Relaxed structures: P6/mmm MgB2(10-11) on Fm-3m Cu(111)

5 cells of MgB2(10-11) on 12 of Cu(111), with [4-51-3] along [1-21]; the film is strained by −0.4% and −1.3% in the plane and +0.3% along its normal. The learned potential PET-MAD placed the film on the substrate, for up to three pairs of terminations. DFT then relaxed up to 6 Å on each side of the interface, with the rest of the substrate held and the rest of the film rigid, and the same atoms of each slab alone.

The interface (60 B, 72 Cu and 30 Mg atoms), relaxed in r2SCAN+rVV10:
162
Lattice="0 8.7432 0 -7.5718 -4.3716 0 0 0 36" pbc="T T F"
Cu -5.047 -1.462 6.537
Cu -6.309 0.724 6.537
Cu -3.785 0.724 6.537
Cu -1.261 0.724 6.537
Cu -5.047 2.909 6.537
Cu -2.523 2.909 6.537
Cu 0.001 2.909 6.537
Cu -6.309 5.095 6.537
Cu -3.785 5.095 6.537
Cu -1.261 5.095 6.537
Cu -2.523 7.281 6.537
Cu 0.001 7.281 6.537
Cu -6.31 -0.734 8.565
Cu -3.786 -0.734 8.565
Cu -5.048 1.452 8.565
Cu -2.524 1.452 8.565
Cu 0 1.452 8.565
Cu -6.31 3.638 8.565
Cu -3.786 3.638 8.565
Cu -1.262 3.638 8.565
Cu -5.048 5.823 8.565
Cu -2.524 5.823 8.565
Cu 0 5.823 8.565
Cu -1.262 8.009 8.565
Cu -7.567 -4.369 10.598
Cu -6.305 -2.184 10.598
Cu -3.781 -2.184 10.598
Cu -7.567 0.002 10.598
Cu -5.043 0.002 10.598
Cu -2.519 0.002 10.598
Cu -6.305 2.188 10.598
Cu -3.781 2.188 10.598
Cu -1.257 2.188 10.598
Cu -5.043 4.374 10.598
Cu -2.519 4.374 10.598
Cu -1.257 6.559 10.598
Cu -6.302 -3.632 12.624
Cu -5.047 -1.451 12.618
Cu -6.314 0.746 12.636
Cu -3.786 0.725 12.624
Cu -7.566 2.921 12.65
Cu -5.031 2.933 12.649
Cu -2.521 2.914 12.647
Cu -0.012 2.917 12.636
Cu -1.263 0.713 12.651
Cu -3.76 5.104 12.68
Cu -1.263 5.106 12.671
Cu -2.508 7.271 12.682
Cu -5.04 -2.885 14.647
Cu -6.331 -0.71 14.636
Cu -3.799 -0.737 14.647
Cu -2.544 1.435 14.656
Cu -5.044 1.476 14.662
Cu -0.006 1.454 14.666
Cu -1.278 3.641 14.7
Cu -6.295 3.682 14.659
Cu -0.001 5.853 14.702
Cu -3.757 3.638 14.752
Cu -2.499 5.822 14.846
Cu -1.235 8.003 14.761
Cu -5.116 0.038 16.65
Cu -6.367 -2.133 16.654
Cu -2.631 -0.04 16.689
Cu -1.336 2.112 16.674
Cu -6.278 2.295 16.676
Cu -0.027 4.39 16.695
Cu -5.052 4.498 16.684
Cu -7.56 -4.313 16.811
Cu -3.914 -2.1 16.782
Cu -3.825 2.162 16.796
Cu -2.545 4.343 16.976
Cu -1.243 6.599 16.983
B -5.487 -2.972 18.453
B -3.965 -0.337 18.451
B -2.471 2.326 18.485
B -7.047 3.147 18.487
B -0.981 4.929 18.506
Mg -1.494 -0.004 18.94
Mg -6.074 0.861 18.881
Mg -0.005 2.628 18.883
Mg -4.541 3.466 18.935
B -5.104 -1.436 19.036
Mg -2.989 6.086 18.998
B -3.602 1.202 19.065
B -6.638 4.689 19.071
B -2.101 3.832 19.159
B -0.593 6.446 19.162
B -6.059 -0.884 20.593
B -0.001 0.87 20.602
B -4.549 1.735 20.601
B -3.034 4.359 20.638
B -1.516 6.989 20.64
Mg -3.634 -0.532 20.968
Mg -2.119 2.09 20.961
Mg -6.665 2.959 20.961
Mg -0.604 4.71 20.963
Mg -5.152 5.582 20.967
B -7.245 -1.943 21.273
B -1.194 -0.186 21.298
B -5.735 0.672 21.272
B -4.231 3.296 21.295
B -2.715 5.928 21.32
B -2.117 0.341 22.71
B -6.657 1.208 22.704
B -0.598 2.959 22.705
B -5.149 3.832 22.709
B -3.636 6.459 22.715
Mg -7.262 -3.686 23.07
Mg -5.747 -1.064 23.067
Mg -4.234 1.558 23.069
Mg -2.721 4.181 23.077
Mg -1.205 6.807 23.077
B -3.33 -0.711 23.425
B -1.816 1.912 23.425
B -6.359 2.787 23.425
B -0.301 4.535 23.425
B -4.844 5.409 23.425
B -5.768 -2.802 24.839
B -4.253 -0.179 24.839
B -2.739 2.444 24.839
B -7.282 3.318 24.839
B -1.225 5.067 24.839
Mg -1.825 0.171 25.167
Mg -6.368 1.045 25.167
Mg -0.311 2.794 25.167
Mg -4.854 3.668 25.167
Mg -3.339 6.291 25.167
B -6.991 -3.842 25.533
B -5.476 -1.219 25.533
B -3.962 1.404 25.533
B -2.448 4.027 25.533
B -0.933 6.65 25.533
B -6.392 -0.69 26.965
B -0.335 1.059 26.965
B -4.878 1.933 26.965
B -3.364 4.556 26.965
B -1.849 7.179 26.965
Mg -5.472 -2.968 27.209
Mg -3.958 -0.345 27.209
Mg -2.443 2.278 27.209
Mg -6.987 3.152 27.209
Mg -0.929 4.901 27.209
B -7.554 -1.767 27.649
B -1.497 -0.019 27.649
B -6.04 0.856 27.649
B -4.526 3.479 27.649
B -3.011 6.102 27.649
B -3.939 -2.102 29.214
B -2.424 0.521 29.214
B -6.967 1.396 29.214
B -0.91 3.144 29.214
B -5.453 4.019 29.214
Mg -7.562 -3.509 29.433
Mg -6.048 -0.886 29.433
Mg -4.533 1.737 29.433
Mg -3.019 4.36 29.433
Mg -1.504 6.983 29.433
B -3.577 -0.561 29.568
B -2.063 2.062 29.568
B -6.606 2.936 29.568
B -0.548 4.685 29.568
B -5.091 5.559 29.568

The strained slab of P6/mmm MgB2(10-11) alone (60 B and 30 Mg atoms), relaxed in r2SCAN+rVV10:
90
Lattice="0 8.7432 0 -7.5718 -4.3716 0 0 0 24" pbc="T T F"
B -5.652 -2.866 6.495
B -4.138 -0.243 6.496
B -2.623 2.38 6.496
B -7.166 3.254 6.495
B -1.109 5.003 6.495
Mg -1.653 0.072 6.682
Mg -6.197 0.946 6.682
Mg -0.139 2.695 6.682
Mg -4.682 3.569 6.682
Mg -3.168 6.192 6.682
B -5.257 -1.345 6.839
B -3.743 1.278 6.839
B -2.228 3.901 6.839
B -6.772 4.775 6.839
B -0.714 6.524 6.839
B -6.16 -0.824 8.476
B -0.102 0.924 8.476
B -4.646 1.799 8.476
B -3.131 4.422 8.476
B -1.617 7.045 8.476
Mg -3.698 -0.497 8.874
Mg -2.184 2.126 8.873
Mg -6.727 3 8.873
Mg -0.669 4.749 8.874
Mg -5.213 5.623 8.874
B -7.319 -1.903 9.118
B -1.262 -0.155 9.118
B -5.805 0.72 9.118
B -4.291 3.343 9.118
B -2.776 5.966 9.118
B -2.182 0.376 10.574
B -6.725 1.25 10.574
B -0.667 2.999 10.574
B -5.21 3.873 10.574
B -3.696 6.496 10.574
Mg -7.33 -3.646 10.938
Mg -5.816 -1.023 10.938
Mg -4.302 1.6 10.938
Mg -2.787 4.223 10.938
Mg -1.273 6.846 10.938
B -3.391 -0.674 11.294
B -1.876 1.948 11.294
B -6.419 2.823 11.294
B -0.362 4.571 11.294
B -4.905 5.446 11.294
B -5.828 -2.766 12.708
B -4.314 -0.143 12.708
B -2.8 2.48 12.708
B -7.343 3.354 12.708
B -1.285 5.103 12.708
Mg -1.885 0.207 13.036
Mg -6.429 1.082 13.036
Mg -0.371 2.83 13.036
Mg -4.914 3.705 13.036
Mg -3.4 6.327 13.036
B -7.051 -3.805 13.401
B -5.537 -1.183 13.401
B -4.023 1.44 13.401
B -2.508 4.063 13.401
B -0.994 6.686 13.401
B -6.453 -0.654 14.834
B -0.395 1.095 14.834
B -4.938 1.969 14.834
B -3.424 4.592 14.834
B -1.91 7.215 14.834
Mg -5.533 -2.932 15.077
Mg -4.018 -0.309 15.077
Mg -2.504 2.314 15.077
Mg -7.047 3.188 15.077
Mg -0.99 4.937 15.077
B -1.557 0.018 15.517
B -6.1 0.892 15.517
B -0.043 2.641 15.517
B -4.586 3.515 15.517
B -3.072 6.138 15.517
B -3.999 -2.065 17.083
B -2.485 0.558 17.083
B -7.028 1.432 17.083
B -0.97 3.181 17.083
B -5.513 4.055 17.083
Mg -6.108 -0.849 17.302
Mg -0.051 0.899 17.302
Mg -4.594 1.773 17.302
Mg -3.079 4.396 17.302
Mg -1.565 7.019 17.302
B -3.638 -0.525 17.436
B -2.123 2.098 17.436
B -6.666 2.972 17.436
B -0.609 4.721 17.436
B -5.152 5.595 17.436
